Relaxed structures from a DFT study of one NH3 molecule in amorphous SiO2 with one OH group to six Si (modelled as Si36O75H6)

They can include metastable forms, forms that only their symmetry keeps from distorting, and reference structures, such as a clean host or a free molecule. Many lattices were held, and may come from another functional. Learned potentials proposed many of the starting structures, and made any amorphous part.

A cell of the film with one added NH3 (9 H, 1 N, 75 O and 36 Si atoms), relaxed in r2SCAN+rVV10:
121
Lattice="11.9688 -0.2539 -0.1469 -0.2523 11.9555 0.0988 -0.1467 0.0987 11.6706" pbc="T T T"
Si 11.312 1.593 -0.09
O 10.754 9.911 -0.043
O 3.439 0.703 0.092
O 7.733 3.092 0.187
O 5.115 3.294 0.24
O 0.915 1.54 0.331
Si 0.033 4.644 0.312
Si 4.914 9.063 0.33
Si 8.048 4.692 0.38
O 6.612 5.426 0.578
O 4.921 10.677 0.65
Si 5.121 4.823 0.798
H 11.07 7.052 1.068
O 10.585 1.24 1.29
O 8.714 8.979 1.371
O 9.03 5.124 1.57
O 11.695 4.338 1.75
O 5.348 8.259 1.652
N 11.031 6.777 2.047
H 5.491 -0.037 2.3
O 4.701 4.825 2.333
H 6.028 8.59 2.254
Si 10.33 4.889 2.541
H 0.027 7.035 2.53
Si 10.756 0.278 2.567
O 5.284 0.861 2.595
H 10.559 7.498 2.599
O 9.229 11.251 2.603
O -0.106 11.583 2.74
Si 8.846 9.707 2.805
O 2.704 0.279 2.878
O 9.762 3.412 3.19
Si 3.965 1.115 3.502
O 3.707 2.705 3.6
O 7.406 9.645 3.575
Si 1.245 11.358 3.595
O 9.978 8.9 3.656
Si 4.518 4.117 3.764
O 1.637 9.76 3.797
O 10.711 1.11 3.961
O 10.55 5.563 4.039
O 5.985 3.886 4.386
Si 10.206 2.573 4.476
H 10.246 9.263 4.513
O 3.648 5.171 4.622
O 4.001 9.822 4.915
O 4.174 0.535 5.024
O 1.091 5.585 4.97
Si 2.522 9.173 5.064
Si 7.371 10.164 5.134
O 0.973 11.93 5.083
Si 11.532 5.027 5.192
H 9.153 -0.111 5.258
O 11.351 3.408 5.298
H 6.164 3.615 5.298
O 2.664 7.585 5.254
O 6.171 11.201 5.351
Si 2.564 5.969 5.476
O 8.783 10.89 5.47
O 9.052 2.254 5.609
Si 4.594 11.132 5.671
O 7.234 8.88 6.099
O 1.835 9.816 6.416
O 11.127 5.866 6.52
Si 0.931 11.181 6.501
O 11.391 10.432 6.608
O 8.511 6.709 6.844
Si 8.608 2.874 7.047
O 6.996 3.067 7.042
O 2.769 5.497 7.025
O 4.321 10.934 7.249
O 9.277 4.292 7.329
Si 8.079 8.197 7.292
Si 9.756 5.811 7.376
O 1.696 0.279 7.502
O 1.952 2.993 7.472
O 9.456 8.985 7.55
O 4.522 3.549 7.586
Si 3.038 4.14 7.88
Si 10.453 10.173 7.893
O 5.61 1.137 8.038
O 11.659 1.571 8.071
Si 5.813 2.727 8.101
Si 1.309 1.695 8.193
O 9.038 1.94 8.3
H 2.203 9.107 8.274
O 9.656 11.512 8.273
Si 5.044 11.57 8.54
Si 10.282 1.015 8.739
O 7.217 8.232 8.665
O 10.142 6.339 8.841
O 6.394 10.734 8.859
O 11.409 9.765 9.122
O 2.536 9.24 9.172
O 2.923 4.451 9.456
O 6.221 3.13 9.607
O 1.934 1.634 9.676
Si 6.862 9.433 9.703
O 4.129 11.544 9.866
O 2.067 6.807 10.12
O 10.505 0.883 10.338
Si 9.852 6.266 10.409
Si 2.174 8.372 10.478
O 8.176 9.893 10.539
O 8.597 5.287 10.667
Si 2.589 5.409 10.708
O 5.742 8.903 10.725
Si -0.063 10.123 10.801
O 9.516 7.717 11.009
O 0.971 11.333 10.975
Si 1.831 0.855 11.086
O 11.209 5.797 11.144
O 0.735 8.767 11.141
Si 6.207 2.668 11.168
O 11.066 3.243 11.158
Si 4.665 0.094 11.286
O 5.955 1.076 11.28
O 3.903 5.735 11.584
O 3.286 8.688 11.601
Si 9.207 9.19 11.557
O 1.466 4.721 11.657

A cell of the film with one added NH3 (9 H, 1 N, 75 O and 36 Si atoms), relaxed in r2SCAN+rVV10:
121
Lattice="11.9688 -0.2539 -0.1469 -0.2523 11.9555 0.0988 -0.1467 0.0987 11.6706" pbc="T T T"
Si 11.379 1.661 -0.096
O 7.859 3.096 -0.065
O 3.526 0.784 0.017
O 1.596 4.677 0.063
Si 8.153 4.701 0.054
O 0.982 1.598 0.336
O 5.254 3.254 0.328
Si 5.03 9.1 0.281
Si -0.006 4.74 0.386
O 6.72 5.419 0.38
O 4.953 10.716 0.576
Si 5.256 4.814 0.779
O 9.221 5.052 1.182
O 10.635 1.276 1.277
O 8.889 8.871 1.292
O 5.563 8.35 1.603
O 11.535 4.447 1.787
H 5.608 0.05 2.204
H 6.185 8.778 2.211
O 5.024 4.903 2.361
Si 10.838 0.282 2.524
O 5.431 0.944 2.531
O 9.409 11.146 2.529
Si 10.041 4.811 2.58
H 7.879 6.377 2.696
Si 9.064 9.585 2.729
O 0.037 11.703 2.723
O 2.842 0.406 2.859
O 9.545 3.384 3.247
N 8.354 5.791 3.387
Si 4.137 1.195 3.473
O 7.609 9.54 3.496
O 3.935 2.797 3.623
O 10.181 8.762 3.563
Si 1.385 11.477 3.578
H 7.652 5.117 3.725
O 10.822 5.688 3.746
Si 4.717 4.221 3.789
O 1.753 9.878 3.776
O 10.668 1.104 3.926
H 8.604 6.392 4.174
H 10.484 9.127 4.406
Si 10.185 2.561 4.474
O 6.179 4.016 4.469
O 3.843 5.293 4.619
O 1.273 5.506 4.906
O 4.107 9.826 4.868
O 1.362 0.098 4.966
O 4.365 0.558 4.966
Si 11.67 5.078 4.964
Si 2.603 9.239 5.038
Si 7.54 10.121 5.033
O 11.373 3.472 5.105
H 9.148 11.763 5.143
O 2.69 7.644 5.238
O 6.321 11.148 5.196
H 6.312 3.716 5.383
O 8.94 10.85 5.391
Si 2.683 6.023 5.455
Si 4.758 11.127 5.585
O 9.116 2.251 5.672
O 7.392 8.871 6.042
O 11.202 5.904 6.287
O 1.942 9.913 6.389
Si 1.045 11.283 6.473
O 11.494 10.56 6.562
O 8.653 6.736 6.843
O 2.856 5.573 7.017
Si 8.683 2.925 7.089
O 7.075 3.189 7.072
O 4.503 10.946 7.168
O 9.428 4.319 7.288
Si 9.939 5.834 7.287
Si 8.232 8.24 7.269
O 1.801 0.371 7.489
O 1.962 3.088 7.453
O 4.536 3.589 7.521
O 9.618 9.021 7.504
Si 10.573 10.246 7.848
O 5.703 1.193 7.942
Si 3.069 4.209 7.88
O 11.693 1.612 8.016
Si 5.833 2.788 8.049
Si 1.347 1.775 8.17
O 9.08 1.989 8.348
H 2.332 9.134 8.274
O 9.722 11.546 8.264
Si 5.157 11.626 8.47
O 7.357 8.331 8.626
Si 10.34 1.053 8.734
O 10.449 6.339 8.721
O 6.515 10.829 8.843
O 2.744 9.187 9.147
O 11.567 9.857 9.054
O 2.948 4.466 9.471
O 6.119 3.189 9.576
O 1.943 1.73 9.663
Si 6.981 9.519 9.673
O 4.193 11.607 9.766
O 2.147 6.8 10.153
O 10.606 0.934 10.325
Si 9.991 6.331 10.264
O 8.671 5.377 10.363
Si 2.304 8.367 10.464
O 8.258 9.989 10.555
O 9.582 7.804 10.741
O 5.834 8.966 10.655
Si 0.063 10.174 10.748
Si 2.6 5.39 10.764
O 1.077 11.397 10.957
Si 1.891 0.933 11.065
Si 6.261 2.663 11.103
O 11.247 5.887 11.15
O 0.871 8.828 11.074
Si 4.72 0.126 11.197
O 6.041 1.071 11.197
O 11.101 3.309 11.176
Si 9.333 9.202 11.47
O 3.933 5.647 11.643
O 3.42 8.643 11.598
O 10.723 10.036 11.557

A cell of the film (6 H, 75 O and 36 Si atoms), relaxed in r2SCAN+rVV10:
117
Lattice="11.9688 -0.2539 -0.1469 -0.2523 11.9555 0.0988 -0.1467 0.0987 11.6706" pbc="T T T"
Si 11.315 1.598 -0.075
O 3.482 0.824 0.047
O 7.787 3.148 0.054
O 5.181 3.282 0.327
Si 0.006 4.657 0.339
Si 8.064 4.749 0.273
O 0.92 1.564 0.354
Si 4.971 9.129 0.361
O 6.628 5.456 0.535
O 4.882 10.748 0.644
Si 5.153 4.827 0.829
O 10.595 1.228 1.317
O 8.945 8.807 1.343
O 9.057 5.075 1.507
O 5.441 8.37 1.695
O 11.601 4.278 1.769
H 5.581 0.023 2.231
H 6.178 8.664 2.249
O 4.785 4.87 2.377
Si 10.174 4.542 2.528
Si 10.811 0.22 2.561
O 5.402 0.912 2.569
O 9.381 11.086 2.577
O 0.019 11.664 2.74
Si 9.094 9.505 2.791
O 2.823 0.336 2.897
O 9.545 3.212 3.221
Si 4.108 1.135 3.518
O 10.273 8.761 3.61
O 7.647 9.428 3.563
Si 1.355 11.426 3.612
O 3.856 2.722 3.672
O 10.545 5.554 3.738
Si 4.576 4.183 3.817
O 1.72 9.831 3.816
O 10.665 1.018 3.99
Si 10.137 2.461 4.527
O 6.038 4.063 4.486
H 10.482 9.089 4.495
O 3.607 5.194 4.617
O 1.044 5.603 4.907
O 4.078 9.76 4.934
O 1.319 0.049 5
O 4.351 0.488 5.006
Si 11.459 5.08 5
Si 2.566 9.198 5.079
Si 7.529 10.033 5.083
O 11.265 3.454 5.152
O 6.305 11.063 5.2
H 9.146 11.666 5.18
O 2.614 7.605 5.262
H 6.2 3.763 5.391
Si 2.505 5.991 5.453
O 8.92 10.769 5.465
Si 4.751 11.061 5.629
O 9.044 2.175 5.697
O 7.352 8.818 6.128
O 10.971 5.922 6.292
O 1.914 9.876 6.434
Si 0.999 11.231 6.506
O 11.452 10.484 6.587
O 2.686 5.523 7.008
Si 8.604 2.846 7.117
O 7.008 3.14 7.088
O 8.477 6.65 7.084
O 4.53 10.901 7.222
O 9.366 4.223 7.356
Si 9.796 5.761 7.391
Si 8.16 8.204 7.38
O 1.734 0.32 7.532
O 1.902 3.029 7.457
O 4.482 3.605 7.54
O 9.598 8.918 7.559
Si 2.99 4.176 7.866
Si 10.538 10.167 7.878
O 5.587 1.204 8
O 11.623 1.557 8.045
Si 5.768 2.793 8.085
Si 1.281 1.73 8.194
H 2.313 9.125 8.299
O 9.676 11.462 8.293
O 8.995 1.887 8.362
Si 5.115 11.628 8.534
O 7.303 8.393 8.733
Si 10.272 0.976 8.755
O 10.4 6.179 8.822
O 6.497 10.9 8.96
O 11.547 9.824 9.086
O 2.709 9.19 9.179
O 2.896 4.46 9.451
O 6.116 3.204 9.602
O 1.881 1.729 9.685
Si 6.954 9.58 9.781
O 4.141 11.598 9.825
O 2.091 6.804 10.161
O 10.531 0.877 10.351
Si 9.966 6.327 10.365
Si 2.273 8.368 10.494
O 8.631 5.44 10.618
Si 2.578 5.391 10.733
O 9.647 7.852 10.725
O 8.247 10.012 10.657
O 5.816 9.02 10.764
Si 0.049 10.167 10.776
O 1.077 11.382 10.962
Si 1.854 0.928 11.085
Si 6.219 2.697 11.143
O 0.841 8.816 11.117
Si 4.676 0.15 11.246
O 5.995 1.102 11.233
O 11.043 3.253 11.171
O 11.202 5.859 11.28
Si 9.349 9.21 11.523
O 3.895 5.675 11.616
O 3.382 8.649 11.629
O 10.725 10.068 11.601
O 1.439 4.716 11.683
